Relaxed structures: In0.1875Ga0.8125As/In0.1875Al0.1875Ga0.625As on GaAs(001)

Each layer is strained to the substrate's lattice, and an alloy is one quasirandom cell.

A superlattice of the two layers (Al4As48Ga35In9), relaxed in r2SCAN:
96
Lattice="7.9917 0 0 0 7.9917 0 0 0 34.8725" pbc="T T T"
Ga 4.014 4.014 0.745
Ga 7.968 4.02 0.746
Ga 4.018 7.965 0.707
In 7.973 7.964 0.744
As 2.014 4.001 2.149
As 5.973 4.02 2.192
As 2.115 7.988 2.215
As 5.879 7.969 2.257
Ga 2.054 2.012 3.596
Ga 5.939 2.011 3.608
Ga 2.056 5.982 3.606
Ga 5.94 5.98 3.65
As 0.004 1.997 4.907
As 0.012 5.996 4.925
As 3.994 2.01 5.116
As 3.987 5.983 5.134
In 0.006 0.005 6.547
In 0.006 3.992 6.548
Ga 3.994 0.004 6.56
Ga 3.995 3.993 6.556
As 2.09 0.003 8.086
As 5.907 0.002 8.081
As 2.105 3.994 8.07
As 5.892 3.996 8.064
Ga 2.054 2.009 9.484
Ga 5.942 2.009 9.483
Ga 2.054 5.984 9.484
Ga 5.943 5.984 9.483
As 0.005 2.084 10.813
As 0.004 5.91 10.818
As 3.996 1.987 10.968
As 3.998 6.006 10.972
Ga 0.007 3.993 12.329
In 0.01 0.004 12.351
Ga 3.996 0.004 12.409
Ga 3.996 3.994 12.357
As 2.01 3.994 13.775
As 5.991 3.987 13.757
As 2.079 0.003 13.905
As 5.922 0.011 13.886
Ga 5.972 2.038 15.249
Ga 5.974 5.957 15.206
Ga 2.032 2.037 15.259
Ga 2.034 5.956 15.251
As 0 2.092 16.622
As 7.976 5.904 16.584
As 4.007 2.012 16.72
As 4.029 5.978 16.682
Ga 4.015 4.011 18.12
Ga 7.964 4.015 18.113
Ga 4.029 7.974 18.124
In 7.972 7.977 18.126
As 2.003 4.093 19.48
As 5.975 4 19.581
As 2.1 7.891 19.592
As 5.906 0.004 19.691
In 2.029 2.032 21.04
Al 2.031 5.956 21.043
Ga 5.951 2.036 21.063
Ga 5.957 5.963 21.062
As 0.005 5.899 22.416
As 7.898 2.088 22.504
As 3.989 5.977 22.532
As 4.078 2.003 22.615
Ga 4.007 4.008 23.984
Ga 7.97 4.013 23.975
Ga 4.017 7.97 23.994
In 7.983 7.968 23.98
As 2.005 3.997 25.389
As 5.976 4.012 25.414
As 2.093 7.99 25.5
As 5.909 7.983 25.519
Al 2.025 2.03 26.858
Ga 5.954 2.033 26.869
Al 2.027 5.963 26.858
Ga 5.955 5.965 26.871
As 7.988 2.086 28.227
As 7.98 5.908 28.208
As 3.988 2.007 28.34
As 4.001 5.981 28.322
Ga 4.005 4.005 29.747
Ga 7.959 4.009 29.728
Ga 4.02 7.978 29.76
In 7.969 7.982 29.75
As 1.991 4.086 31.105
As 5.975 3.996 31.196
As 2.091 7.896 31.228
As 5.905 0.006 31.317
In 2.018 2.036 32.678
Ga 5.953 2.04 32.686
Al 2.022 5.951 32.666
Ga 5.96 5.957 32.678
As 0 5.897 34.047
As 7.889 2.092 34.147
As 3.989 5.965 34.14
As 4.08 2.015 34.235
